Relaxed point defects in Sr4Zr2TiO8Se2 (Pc)

Each is one defect in a periodic cell, named by the atoms that it adds and removes. Nearby atoms may have rearranged, and its site needn't be the most stable one. Unless it was free, the lattice is the bulk crystal's, which may come from another functional.

Zr in place of one Se atom (O64Se15Sr32Ti8Zr17, charge +6), loosely relaxed in r2SCAN:
136
Lattice="-2.0763 0 11.5705 -1.0381 -11.7162 5.7852 16.2708 0 -0.0614" pbc="T T T"
O 4.025 -0.221 0.905
Sr 14.1 -1.552 1.168
O 11.784 -2.725 1.881
Sr 1.525 -1.498 1.879
Sr 5.796 -1.362 2.545
Se 6.337 -4.352 2.644
O 15.598 -0.025 2.681
O -0.387 -3.055 2.905
Sr 9.485 -4.349 3.088
Se 8.893 -1.414 3.076
O 3.357 -2.746 3.353
Zr 11.607 -1.504 3.602
O 3.325 -5.673 3.708
O 13.665 -7.514 3.81
O 13.627 -1.743 3.891
Sr 13.65 -4.415 4.018
Ti 15.44 -7.355 4.466
O 1.089 -7.243 4.518
Ti -0.789 -1.506 4.538
O 1.127 -1.254 4.483
O 11.308 -8.954 4.813
Sr 1.019 -4.453 4.762
O 11.083 -3.178 4.789
Zr 2.993 -7.339 4.957
Zr 3.088 -1.432 5.027
O 11.483 -6.072 5.227
Sr 4.82 -4.35 5.237
O 11.457 -0.21 5.235
Sr 5.136 -10.343 5.424
Se 5.883 -7.311 5.572
O 15.14 -5.912 5.588
Se 5.835 -1.588 5.551
O 15.173 -0.056 5.596
O -0.932 -8.705 5.79
O -0.827 -2.845 5.8
Sr 9.501 -7.484 5.891
Se 8.369 -10.238 6.001
Sr 8.995 -1.557 6.07
Se 8.246 -4.699 6.155
O 2.791 -3.136 6.215
O 2.871 -8.94 6.291
Zr 11.122 -10.307 6.509
O 2.887 -5.962 6.534
Zr 11.218 -4.382 6.453
O 13.156 -4.093 6.631
O 2.84 -0.227 6.698
O 13.117 -10.016 6.772
Sr 13.152 -7.414 6.877
Sr 13.151 -1.412 6.931
O 0.591 -10.558 7.406
Ti -1.333 -10.307 7.433
Ti 14.917 -4.372 7.367
Zr 6.859 -6.246 7.524
O 0.544 -4.621 7.474
O 10.694 -8.58 7.713
Sr 0.381 -7.298 7.698
O 10.733 -2.787 7.708
Sr 0.539 -1.328 7.683
Zr 2.525 -10.326 7.924
Zr 2.446 -4.359 7.889
O 10.824 -5.72 8.069
O 10.916 -11.523 8.165
Sr 3.957 -7.396 8.214
Se 5.392 -4.49 8.333
Sr 4.652 -1.404 8.287
Se 5.396 -9.991 8.406
O 14.53 -5.829 8.448
O -1.354 -8.946 8.692
O -1.434 -3.044 8.684
Se 7.915 -1.47 8.869
Sr 8.518 -10.279 8.987
O 2.091 -8.634 9.114
Sr 9.022 -4.217 9.124
O 2.377 -2.706 9.088
Zr 10.79 -7.368 9.394
Zr 10.639 -1.388 9.358
O 2.434 -5.704 9.463
O 12.66 -1.609 9.5
O 2.482 -11.493 9.599
O 12.677 -7.667 9.63
Sr 12.643 -10.355 9.822
Sr 12.669 -4.252 9.916
O 0.067 -7.039 10.338
Ti 14.414 -1.428 10.252
Ti -1.799 -7.324 10.366
O 0.066 -1.314 10.372
O 10.016 -8.893 10.514
Sr 0.053 -10.298 10.579
Sr -0.019 -4.393 10.573
O 10.474 -3.055 10.646
Zr 2.03 -7.343 10.841
Zr 2.075 -1.469 10.823
O 10.282 -6.011 10.885
O 10.416 -0.186 11.031
Se 4.85 -7.368 11.102
Sr 4.256 -10.322 11.206
Sr 4.092 -4.46 11.208
Se 4.788 -1.552 11.271
O 14.066 -5.892 11.386
O 14.061 -0.003 11.367
O -2.026 -2.813 11.547
O -1.864 -8.661 11.611
Se 7.382 -4.511 11.583
Se 7.375 -10.352 11.773
Sr 8.048 -7.429 11.843
O 1.788 -3.19 11.949
Sr 7.904 -1.514 11.859
O 1.812 -8.994 12.015
Zr 10.077 -10.245 12.239
Zr 10.087 -4.383 12.294
O 12.125 -10.01 12.384
O 1.897 -6.079 12.435
O 12.1 -4.28 12.557
Sr 12.133 -7.356 12.782
Ti -2.357 -10.207 13.201
O -0.445 -4.541 13.157
Ti -2.357 -4.42 13.228
O -0.439 -10.352 13.261
O 9.827 -8.514 13.393
Sr -0.463 -7.273 13.453
Zr 1.563 -10.249 13.724
Zr 1.538 -4.367 13.661
O 9.914 -11.431 13.925
O 9.883 -5.615 13.925
Sr 3.666 -7.29 13.966
Se 4.265 -10.207 14.223
O 13.615 -11.656 14.264
O 13.64 -5.85 14.301
O -2.52 -8.866 14.452
Se 6.853 -7.275 14.577
Sr 7.402 -10.24 14.754
O 1.386 -8.529 14.91
Zr 9.587 -7.338 15.07
O 1.273 -11.478 15.372
Sr 11.532 -10.214 15.653
Sr -1.058 -10.328 16.332

Zr in place of one Se atom (O64Se15Sr32Ti8Zr17, charge +5, atomic moments summing to 0.5 μB), relaxed in r2SCAN:
136
Lattice="-2.0763 0 11.5705 -1.0381 -11.7162 5.7852 16.2708 0 -0.0614" pbc="T T T"
O 4.121 -0.192 0.911
Sr 14.114 -1.516 1.156
O 11.821 -2.68 1.823
Sr 1.508 -1.528 1.877
Sr 5.832 -1.341 2.522
Se 6.37 -4.307 2.571
O -0.349 -3.077 2.901
Sr 9.476 -4.342 3.131
Se 8.928 -1.38 3.059
O 3.333 -2.73 3.302
Zr 11.632 -7.324 3.582
Zr 11.644 -1.502 3.572
O 3.552 -5.67 3.758
O 13.677 -1.69 3.829
O 13.653 -7.476 3.927
Sr 13.646 -4.386 4.052
O 1.135 -7.236 4.332
Ti -0.798 -7.34 4.508
Ti -0.783 -1.485 4.536
O 1.15 -1.298 4.503
O 11.305 -3.204 4.708
O 11.29 -8.996 4.783
Sr 1.073 -4.435 4.781
Zr 3.018 -7.312 4.892
Zr 3.137 -1.464 5.011
O 11.428 -0.221 5.218
O 11.426 -6.117 5.269
Sr 5.211 -4.402 5.348
Sr 5.16 -10.291 5.406
Se 5.858 -1.497 5.504
O 15.217 -0.035 5.597
O -0.987 -5.897 5.668
O -0.833 -8.68 5.786
O -0.895 -2.829 5.794
Se 5.897 -7.34 5.926
Se 8.382 -10.288 6
Sr 9.212 -7.39 5.963
Se 8.392 -4.519 6.001
Sr 8.986 -1.508 6.056
O 2.974 -3.156 6.218
O 2.815 -8.94 6.273
Zr 11.103 -4.366 6.43
Zr 11.101 -10.27 6.469
O 2.582 -5.955 6.468
O 13.133 -9.962 6.738
O 13.147 -4.211 6.652
O 2.821 -0.237 6.675
Sr 13.104 -7.327 6.851
Sr 13.092 -1.45 6.957
O 0.585 -10.634 7.372
Ti 14.92 -10.281 7.353
Ti 14.899 -4.312 7.367
O 0.561 -4.339 7.519
O 10.821 -2.705 7.648
O 10.624 -8.553 7.685
Sr 0.306 -7.208 7.666
Sr 0.522 -1.359 7.685
Zr 2.452 -10.345 7.888
Zr 2.493 -4.304 7.877
Sr 3.593 -7.348 8.05
O 10.86 -5.643 8.131
O 10.963 -11.471 8.167
Sr 4.754 -1.499 8.272
Se 5.494 -9.789 8.43
Se 5.432 -4.776 8.386
O 14.58 -11.712 8.462
O 14.638 -5.801 8.474
Zr 6.358 -7.253 8.59
O -1.308 -8.932 8.679
O -1.519 -2.989 8.687
Se 7.892 -1.459 8.843
Sr 8.742 -10.286 8.99
Sr 8.764 -4.295 8.979
O 1.998 -8.689 9.141
O 2.476 -2.672 9.1
Zr 10.767 -7.336 9.36
O 2.322 -5.72 9.438
Zr 10.595 -1.438 9.363
O 12.688 -7.62 9.476
O 2.519 -11.502 9.568
O 12.625 -1.603 9.577
Sr 12.633 -10.316 9.846
Sr 12.586 -4.273 9.858
Ti 14.411 -7.31 10.28
Ti 14.41 -1.441 10.251
O 0.087 -1.331 10.365
O 0.031 -7.064 10.491
O 10.371 -3.145 10.542
Sr 0.056 -10.308 10.568
O 10.199 -8.925 10.552
Sr -0.053 -4.371 10.561
Zr 1.973 -7.331 10.848
Zr 2.095 -1.456 10.819
Se 4.984 -7.344 10.888
O 10.369 -6.08 10.969
O 10.412 -0.209 11.046
Sr 4.206 -10.285 11.192
Sr 4.1 -4.429 11.157
Se 4.806 -1.514 11.259
O 14.001 -5.892 11.364
O -1.981 -8.668 11.562
Se 7.39 -4.537 11.63
O -1.971 -2.819 11.56
Se 7.393 -10.242 11.707
Sr 7.917 -1.534 11.835
Sr 8.258 -7.374 11.936
O 1.778 -3.184 11.944
O 1.899 -9.009 11.995
Zr 10.084 -10.27 12.266
Zr 10.085 -4.368 12.265
O 12.124 -10.109 12.415
O 2.04 -6.09 12.439
O 12.107 -4.201 12.525
Sr 12.064 -7.353 12.791
Ti 13.901 -10.235 13.13
O -0.43 -10.26 13.239
O -0.419 -4.65 13.182
Ti -2.365 -4.432 13.216
Sr -0.527 -7.339 13.386
O 9.881 -8.563 13.471
Zr 1.581 -10.276 13.711
Zr 1.574 -4.368 13.677
O 9.879 -11.462 13.928
O 9.888 -5.655 13.894
Sr 3.679 -7.267 14.098
Se 4.276 -10.233 14.196
O 13.651 -11.683 14.26
O 13.571 -5.862 14.266
O -2.574 -8.887 14.439
Se 6.838 -7.279 14.573
Sr 7.414 -10.226 14.748
O 1.454 -8.527 14.894
O 1.24 -11.446 15.374
Sr 11.502 -10.217 15.629
Sr -1.077 -10.319 16.29
O 13.024 -11.714 17.132

Zr in place of one Se atom (O64Se15Sr32Ti8Zr17, charge +3, atomic moments summing to 0.6 μB), loosely relaxed in r2SCAN:
136
Lattice="-2.0763 0 11.5705 -1.0381 -11.7162 5.7852 16.2708 0 -0.0614" pbc="T T T"
O 4.088 -0.209 0.915
Sr 14.115 -1.511 1.156
O 11.842 -2.661 1.821
Sr 1.515 -1.509 1.872
Sr 5.831 -1.332 2.52
Se 6.355 -4.306 2.57
O -0.346 -3.072 2.902
Se 8.939 -1.359 3.067
Sr 9.492 -4.333 3.152
O 3.33 -2.705 3.284
Zr 11.627 -7.328 3.589
Zr 11.646 -1.482 3.576
O 3.487 -5.625 3.776
O 13.682 -1.688 3.823
O 13.661 -7.489 3.909
Sr 13.644 -4.383 4.053
O 1.137 -7.232 4.347
Ti -0.794 -7.341 4.515
Ti -0.787 -1.471 4.531
O 1.148 -1.279 4.501
O 11.321 -9.034 4.744
O 11.324 -3.205 4.699
Sr 1.083 -4.457 4.777
Zr 3.051 -7.313 4.902
Zr 3.131 -1.462 5.008
O 11.439 -0.243 5.246
O 11.431 -6.127 5.281
Sr 5.168 -10.278 5.403
Sr 5.22 -4.413 5.358
Se 5.855 -1.496 5.496
O 15.203 -0.019 5.584
O -0.986 -5.889 5.664
O -0.827 -8.683 5.791
Se 5.862 -7.346 5.773
O -0.889 -2.812 5.796
Se 8.407 -10.3 5.977
Se 8.41 -4.475 5.992
Sr 9.123 -7.378 6.056
Sr 9.013 -1.504 6.063
O 2.963 -3.168 6.199
O 2.816 -8.952 6.261
Zr 11.106 -4.369 6.434
Zr 11.106 -10.264 6.46
O 2.571 -5.98 6.495
O 13.158 -4.203 6.647
O 13.151 -9.989 6.702
O 2.821 -0.259 6.689
Sr 13.069 -7.336 6.906
Sr 13.09 -1.449 6.956
Ti 14.921 -10.276 7.347
O 0.587 -10.609 7.385
Ti 14.905 -4.316 7.363
O 0.566 -4.337 7.514
O 10.735 -8.55 7.648
O 10.842 -2.688 7.631
Sr 0.341 -7.212 7.674
Sr 0.529 -1.371 7.68
Zr 2.471 -10.325 7.892
Zr 2.507 -4.321 7.877
Sr 3.7 -7.335 8.069
O 10.902 -5.614 8.139
O 10.962 -11.457 8.171
Sr 4.763 -1.523 8.269
Se 5.455 -9.851 8.431
Se 5.425 -4.739 8.382
O 14.586 -11.711 8.455
O 14.644 -5.803 8.472
Zr 6.456 -7.274 8.63
O -1.35 -8.922 8.674
O -1.512 -2.995 8.689
Se 7.902 -1.473 8.846
Sr 8.691 -10.202 8.965
Sr 8.715 -4.374 8.994
O 2.019 -8.666 9.118
O 2.477 -2.667 9.086
Zr 10.645 -7.324 9.352
O 2.306 -5.708 9.448
Zr 10.594 -1.456 9.365
O 12.642 -7.554 9.508
O 2.505 -11.489 9.578
O 12.628 -1.616 9.583
Sr 12.598 -10.255 9.852
Sr 12.567 -4.317 9.855
Ti 14.415 -1.456 10.244
Ti 14.384 -7.308 10.268
O 0.093 -1.339 10.353
O 10.276 -8.979 10.541
O 0.026 -7.095 10.472
O 10.359 -3.172 10.527
Sr 0.042 -10.289 10.557
Sr -0.049 -4.402 10.561
Zr 2.095 -1.462 10.815
Zr 1.991 -7.336 10.85
Se 4.91 -7.369 11.008
O 10.377 -6.084 11
Sr 4.115 -4.438 11.147
O 10.418 -0.243 11.056
Sr 4.208 -10.282 11.189
Se 4.806 -1.508 11.262
O 14.084 -0.005 11.341
O 14.015 -5.879 11.366
O -2.005 -8.67 11.559
O -1.961 -2.821 11.563
Se 7.397 -10.266 11.71
Se 7.388 -4.491 11.688
Sr 7.947 -1.525 11.844
Sr 8.166 -7.363 11.869
O 1.782 -3.194 11.929
O 1.877 -9.036 11.975
Zr 10.075 -10.262 12.268
Zr 10.076 -4.371 12.276
O 12.117 -10.121 12.451
O 1.977 -6.105 12.458
O 12.107 -4.187 12.522
Sr 12.045 -7.352 12.769
O -0.429 -10.282 13.221
Ti -2.368 -10.239 13.192
O -0.425 -4.633 13.181
Ti -2.367 -4.426 13.212
O 9.859 -8.544 13.442
Sr -0.524 -7.328 13.387
Zr 1.577 -10.276 13.705
Zr 1.566 -4.369 13.679
O 9.873 -11.461 13.942
O 9.909 -5.633 13.925
Sr 3.731 -7.28 14.087
Se 4.269 -10.252 14.186
O 13.658 -11.697 14.255
O 13.571 -5.862 14.256
O -2.554 -8.899 14.447
Se 6.857 -7.277 14.605
Sr 7.435 -10.228 14.744
O 1.419 -8.518 14.864
O 1.235 -11.438 15.38
Sr 11.511 -10.221 15.623
Sr -1.065 -10.313 16.299

Zr in place of one Sr atom (O64Se16Sr31Ti8Zr17, charge +2), relaxed in r2SCAN:
136
Lattice="-2.0763 0 11.5705 -1.0381 -11.7162 5.7852 16.2708 0 -0.0614" pbc="T T T"
O 3.855 -0.274 0.924
Sr 14.166 -1.516 1.164
O 11.862 -2.626 1.792
Sr 1.584 -1.404 1.89
Sr 5.684 -1.441 2.493
Se 6.325 -4.373 2.613
O -0.413 -3.061 2.895
Se 8.92 -1.423 3.059
Sr 9.511 -4.368 3.163
O 3.344 -2.674 3.28
Zr 11.622 -1.477 3.57
O 13.641 -7.45 3.823
O 3.316 -5.591 3.802
O 13.656 -1.635 3.772
Sr 13.692 -4.324 4.013
Ti -0.784 -7.322 4.527
O 1.109 -7.205 4.521
Ti -0.806 -1.459 4.525
O 1.097 -1.319 4.534
O 11.367 -9.073 4.677
O 11.329 -3.232 4.692
Sr 1.079 -4.457 4.789
Zr 3.111 -7.331 5.033
Zr 3.092 -1.472 5.032
O 11.46 -0.265 5.263
Sr 5.136 -10.257 5.375
O 11.163 -6.334 5.418
Sr 5.123 -4.43 5.382
Se 5.806 -7.345 5.493
Se 5.806 -1.515 5.494
O 15.197 -5.86 5.559
O 15.139 -0.013 5.573
O -0.943 -8.662 5.794
O -0.953 -2.808 5.779
Se 8.437 -9.974 5.928
Se 8.439 -4.742 5.976
Sr 8.925 -1.578 6.048
Zr 9.42 -7.35 6.091
O 2.838 -9.05 6.179
O 2.841 -3.195 6.173
Zr 11.15 -10.27 6.431
Zr 11.13 -4.365 6.491
O 13.144 -4.302 6.608
O 2.805 -6.119 6.699
O 2.805 -0.274 6.706
O 13.124 -10.021 6.753
Sr 13.157 -7.334 6.933
Sr 13.124 -1.474 6.944
O 0.588 -10.413 7.41
Ti -1.309 -10.24 7.435
O 10.758 -8.317 7.372
O 0.583 -4.514 7.439
Ti -1.317 -4.398 7.405
O 10.786 -2.671 7.575
Sr 0.56 -7.256 7.678
Sr 0.54 -1.401 7.68
Zr 2.581 -10.249 7.927
Zr 2.585 -4.379 7.931
O 10.842 -11.397 8.15
O 10.96 -5.554 8.202
Sr 4.623 -7.294 8.267
Sr 4.648 -1.443 8.28
Se 5.293 -10.217 8.376
O 14.648 -5.856 8.447
Se 5.294 -4.372 8.384
O 14.638 -11.707 8.457
Se 7.996 -7.275 8.541
O -1.398 -8.91 8.703
O -1.499 -3.053 8.656
Sr 8.47 -10.219 8.941
Se 7.885 -1.419 8.851
Sr 8.51 -4.344 8.974
O 2.316 -8.527 9.07
O 2.323 -2.661 9.068
Zr 10.586 -1.466 9.346
Zr 10.626 -7.295 9.388
O 12.628 -7.595 9.523
O 2.307 -11.452 9.602
O 2.303 -5.595 9.597
O 12.606 -1.64 9.56
Sr 12.593 -10.256 9.853
Sr 12.607 -4.324 9.866
Ti 14.414 -1.458 10.247
Ti -1.84 -7.346 10.303
O 0.063 -7.171 10.346
O 0.048 -1.337 10.321
O 10.288 -9.063 10.43
O 10.327 -3.193 10.497
Sr 0.035 -10.31 10.579
Sr 0.026 -4.45 10.553
Zr 2.062 -7.327 10.821
Zr 2.055 -1.467 10.819
O 10.353 -6.143 11.05
O 10.354 -0.248 11.051
Sr 4.142 -10.282 11.171
Sr 4.141 -4.408 11.175
Se 4.798 -7.348 11.277
O 14.072 -5.889 11.327
Se 4.776 -1.464 11.281
O 14.083 -0.008 11.344
O -1.978 -8.672 11.58
O -2.01 -2.81 11.565
Se 7.375 -10.323 11.716
Se 7.371 -4.427 11.738
Sr 7.921 -7.369 11.803
Sr 7.935 -1.431 11.845
O 1.811 -9.051 11.96
O 1.813 -3.196 11.951
Zr 10.07 -10.264 12.22
Zr 10.058 -4.358 12.265
O 12.085 -10.028 12.479
O 1.796 -6.134 12.497
O 12.085 -4.24 12.508
Sr 12.103 -7.338 12.73
O -0.463 -10.375 13.215
Ti -2.367 -10.229 13.202
O -0.452 -4.54 13.165
Ti -2.353 -4.397 13.199
O 9.734 -8.486 13.359
Sr -0.475 -7.267 13.461
Zr 1.543 -10.248 13.708
Zr 1.541 -4.387 13.701
O 9.872 -11.437 13.937
O 9.815 -5.557 14.002
Sr 3.595 -7.306 14.066
O 13.585 -11.693 14.238
Se 4.251 -10.229 14.173
O 13.619 -5.857 14.236
O -2.521 -8.898 14.477
Sr 7.472 -10.228 14.705
O 1.293 -8.531 14.854
Se 6.816 -7.312 14.891
Zr 9.571 -7.36 15.077
O 1.241 -11.447 15.384
Sr 11.582 -10.218 15.6
Sr -1.009 -10.298 16.353

Ti in place of one O atom (O63Se16Sr32Ti9Zr16, charge +2, atomic moments summing to 1.7 μB), loosely relaxed in r2SCAN:
136
Lattice="-2.0763 0 11.5705 -1.0381 -11.7162 5.7852 16.2708 0 -0.0614" pbc="T T T"
O 3.918 -0.255 0.91
Sr 14.161 -1.489 1.082
O 11.907 -2.651 1.789
Sr 1.61 -1.329 1.872
Sr 5.698 -1.454 2.47
Se 6.282 -4.37 2.622
O 15.72 -5.653 2.927
O -0.331 -2.889 2.882
Se 8.914 -1.434 3.072
Sr 9.486 -4.364 3.169
O 3.289 -2.703 3.279
Zr 11.595 -1.536 3.548
Zr 11.516 -7.31 3.629
O 13.676 -1.609 3.711
O 3.227 -5.605 3.776
O 13.582 -7.353 4.02
Sr 13.592 -4.431 4.207
Ti -0.79 -1.554 4.538
Ti -0.801 -7.356 4.591
O 11.357 -9.048 4.713
O 1.089 -7.235 4.747
O 11.368 -3.203 4.715
O 1.096 -1.401 4.67
Sr 1.074 -4.486 4.84
Zr 3.142 -7.33 4.995
Zr 3.111 -1.497 5.03
O 11.585 -0.178 5.191
O 11.309 -6.098 5.293
Sr 5.168 -10.282 5.385
Sr 5.16 -4.415 5.4
Se 5.808 -7.345 5.456
Se 5.801 -1.476 5.48
O -1.022 -2.977 5.739
O 15.116 -0.184 5.687
O -1.01 -8.8 5.791
O 15.15 -5.944 5.837
Se 8.359 -10.27 5.887
Se 8.342 -4.387 5.94
Sr 8.888 -7.328 6.059
Sr 8.958 -1.478 6.065
O 2.887 -9.033 6.197
O 2.909 -3.197 6.204
Zr 11.044 -10.215 6.444
Zr 11.026 -4.356 6.478
O 2.878 -6.102 6.693
O 2.754 -0.27 6.704
Sr 13.083 -7.364 6.809
O 13.069 -4.309 6.828
O 13.074 -10.101 6.882
Sr 13.13 -1.544 6.97
Ti -1.259 -10.273 7.257
O 0.653 -10.409 7.354
Ti -1.299 -4.412 7.369
O 10.713 -8.476 7.544
Sr 0.689 -7.285 7.49
O 0.628 -4.481 7.457
O 10.814 -2.597 7.564
Sr 0.554 -1.487 7.649
Zr 2.635 -10.243 7.924
Zr 2.636 -4.402 7.931
O 10.75 -11.519 8.039
O 10.723 -5.478 8.189
Sr 4.671 -7.307 8.263
Sr 4.645 -1.46 8.267
Se 5.32 -10.241 8.397
Se 5.313 -4.373 8.413
O -1.509 -11.635 8.614
O -1.226 -8.743 8.553
O -1.424 -2.979 8.655
O -1.556 -5.743 8.767
Se 7.916 -1.375 8.844
Sr 8.526 -10.237 8.883
Se 7.832 -7.311 8.874
Sr 8.43 -4.327 8.957
O 2.313 -8.539 9.073
O 2.303 -2.696 9.097
Zr 10.487 -7.232 9.243
O 12.585 -7.296 9.335
Zr 10.611 -1.439 9.325
Sr 12.621 -10.796 9.512
O 2.255 -11.487 9.567
O 2.279 -5.627 9.589
O 12.635 -1.681 9.573
Sr 12.561 -4.349 9.715
Ti -1.651 -7.423 9.821
Ti -1.843 -1.525 10.309
Sr 0.131 -4.342 10.421
O 0.052 -1.378 10.428
Sr 0.061 -10.403 10.481
O 10.68 -8.982 10.463
O 10.371 -3.145 10.509
O 0.067 -7.247 10.617
Zr 2.092 -7.344 10.832
Zr 2.087 -1.459 10.816
Ti 12.607 -8.347 11
O 10.271 -6.091 11.024
O 10.454 -0.18 10.972
Sr 4.154 -10.265 11.171
Sr 4.136 -4.425 11.194
Se 4.813 -7.36 11.257
Se 4.773 -1.49 11.256
O 14.059 -0.069 11.446
O -2.037 -2.897 11.575
Se 7.539 -10.232 11.697
O 13.851 -7.162 11.698
Se 7.359 -4.373 11.75
O 1.917 -9.1 11.945
Sr 7.993 -7.279 11.864
Sr 7.995 -1.456 11.86
O 1.816 -3.188 11.97
Zr 10.181 -10.194 12.236
Zr 10.043 -4.353 12.204
O 12.316 -9.79 12.346
O 1.879 -6.136 12.522
O 12.168 -4.399 12.475
O -0.502 -4.665 13.013
O -0.5 -10.139 13.06
Sr 11.87 -6.868 13.222
Ti -2.34 -10.266 13.337
Ti -2.338 -4.259 13.291
O 9.863 -8.508 13.445
Sr -0.488 -7.252 13.383
Zr 1.548 -10.241 13.665
Zr 1.512 -4.407 13.67
O 10.103 -11.434 13.861
Sr 3.645 -7.308 14.023
O 9.838 -5.579 13.955
Se 4.234 -10.248 14.167
O 13.622 -11.685 14.367
O -2.518 -8.877 14.564
Se 6.804 -7.286 14.618
Sr 7.443 -10.198 14.709
O 1.258 -8.538 14.852
O 1.162 -11.461 15.325
Sr 11.518 -10.234 15.7
Sr -0.977 -10.293 16.382

Ti in place of one O atom (O63Se16Sr32Ti9Zr16, charge +4), loosely relaxed in r2SCAN:
136
Lattice="-2.0763 0 11.5705 -1.0381 -11.7162 5.7852 16.2708 0 -0.0614" pbc="T T T"
O 3.867 -0.221 0.877
Sr 14.087 -1.434 1.137
O 11.905 -2.651 1.84
Sr 1.649 -1.281 1.92
Sr 5.7 -1.472 2.483
Se 6.285 -4.381 2.604
O -0.363 -2.709 2.811
O 15.649 -5.493 2.978
Se 8.883 -1.469 3.049
Sr 9.462 -4.384 3.214
O 3.293 -2.716 3.302
Zr 11.536 -7.331 3.626
Zr 11.54 -1.52 3.59
O 3.28 -5.598 3.789
O 13.665 -1.517 3.861
O 13.654 -7.343 3.964
Sr 13.526 -4.356 4.171
O 1.04 -7.306 4.447
Ti -0.765 -1.586 4.574
O 1.109 -1.321 4.597
Ti -0.838 -7.265 4.694
O 11.345 -9.018 4.765
Sr 1.151 -4.519 4.842
O 11.337 -3.199 4.755
Zr 3.109 -7.352 4.935
Zr 3.133 -1.494 5.03
O 11.294 -0.229 5.174
O 11.379 -6.098 5.277
Sr 5.198 -10.288 5.358
Sr 5.172 -4.434 5.377
Se 5.782 -7.354 5.467
Se 5.81 -1.505 5.482
O -0.942 -8.883 5.573
O -0.896 -3.063 5.659
Se 8.354 -10.289 5.914
O -1.012 -0.285 5.929
O -1.058 -6.052 6.001
Se 8.407 -4.437 6.022
Sr 8.897 -7.372 6.082
Sr 8.982 -1.484 6.053
O 2.821 -8.988 6.2
O 2.82 -3.157 6.239
Zr 11.015 -10.234 6.444
Zr 11.083 -4.396 6.511
O 2.772 -6.069 6.605
O 13.163 -4.231 6.688
O 2.814 -0.257 6.683
O 13.091 -10.09 6.829
Sr 12.962 -7.375 6.883
Sr 13.024 -1.466 6.978
Ti -1.281 -10.212 7.333
O 0.625 -10.33 7.419
Ti -1.321 -4.306 7.42
O 10.717 -8.557 7.632
Sr 0.788 -7.342 7.561
O 0.566 -4.501 7.566
O 10.844 -2.692 7.649
Sr 0.689 -1.494 7.657
Zr 2.655 -10.241 7.915
Zr 2.625 -4.418 7.933
O 10.773 -11.549 8.045
O 11.111 -5.67 8.179
Sr 4.703 -7.321 8.269
Sr 4.693 -1.447 8.274
Se 5.326 -10.245 8.367
O -1.304 -8.604 8.413
Se 5.293 -4.391 8.4
O -1.448 -2.886 8.553
O -1.546 -11.463 8.656
O 14.529 -5.671 8.762
Se 7.907 -1.386 8.846
Sr 8.477 -10.274 8.926
Se 7.934 -7.306 8.925
Sr 8.414 -4.321 8.99
O 2.365 -8.562 9.1
O 2.325 -2.74 9.138
Zr 10.586 -7.306 9.35
Zr 10.583 -1.446 9.347
O 2.296 -11.498 9.542
Sr 12.527 -10.62 9.468
O 12.673 -7.89 9.517
O 2.285 -5.667 9.563
O 12.632 -1.653 9.642
Ti -1.68 -7.288 9.808
Sr 12.519 -4.307 9.9
O 0.056 -1.354 10.337
Ti -1.852 -1.483 10.371
Sr 0.164 -10.364 10.476
O 0.04 -7.302 10.469
Sr 0.155 -4.315 10.467
O 10.298 -3.126 10.543
O 10.619 -8.899 10.692
Zr 2.135 -7.346 10.838
Zr 2.099 -1.464 10.817
O 10.434 -6.019 11.013
O 10.438 -0.176 10.981
Sr 4.19 -10.281 11.173
Sr 4.136 -4.416 11.191
Se 4.813 -7.347 11.27
Se 4.774 -1.496 11.27
Ti 12.762 -8.497 11.418
O 13.806 -6.808 11.444
O -1.967 -2.939 11.506
O 14.098 -0.104 11.535
Se 7.463 -10.236 11.738
Se 7.348 -4.403 11.768
O 1.875 -9.081 11.946
Sr 8.048 -7.316 11.906
Sr 7.952 -1.464 11.863
O 12.244 -10.331 12.028
O 1.796 -3.163 11.995
Zr 9.985 -4.301 12.233
Zr 10.107 -10.238 12.251
O 1.814 -6.123 12.472
O 12.148 -4.239 12.522
Ti -2.301 -10.514 13.055
O -0.526 -4.632 13.094
O -0.456 -10.287 13.188
Sr 11.854 -6.675 13.198
O 13.56 -8.668 13.28
Sr -0.54 -7.285 13.291
Ti -2.351 -4.164 13.325
O 9.919 -8.562 13.503
Zr 1.589 -10.25 13.68
Zr 1.505 -4.41 13.685
O 10.071 -11.499 13.879
O 9.791 -5.582 13.942
Sr 3.647 -7.308 14.042
Se 4.269 -10.237 14.16
O 13.518 -11.467 14.467
Se 6.83 -7.303 14.64
Sr 7.397 -10.205 14.728
O 1.313 -8.532 14.824
O 1.243 -11.48 15.337
Sr 11.471 -10.271 15.698
Sr -0.954 -10.372 16.381
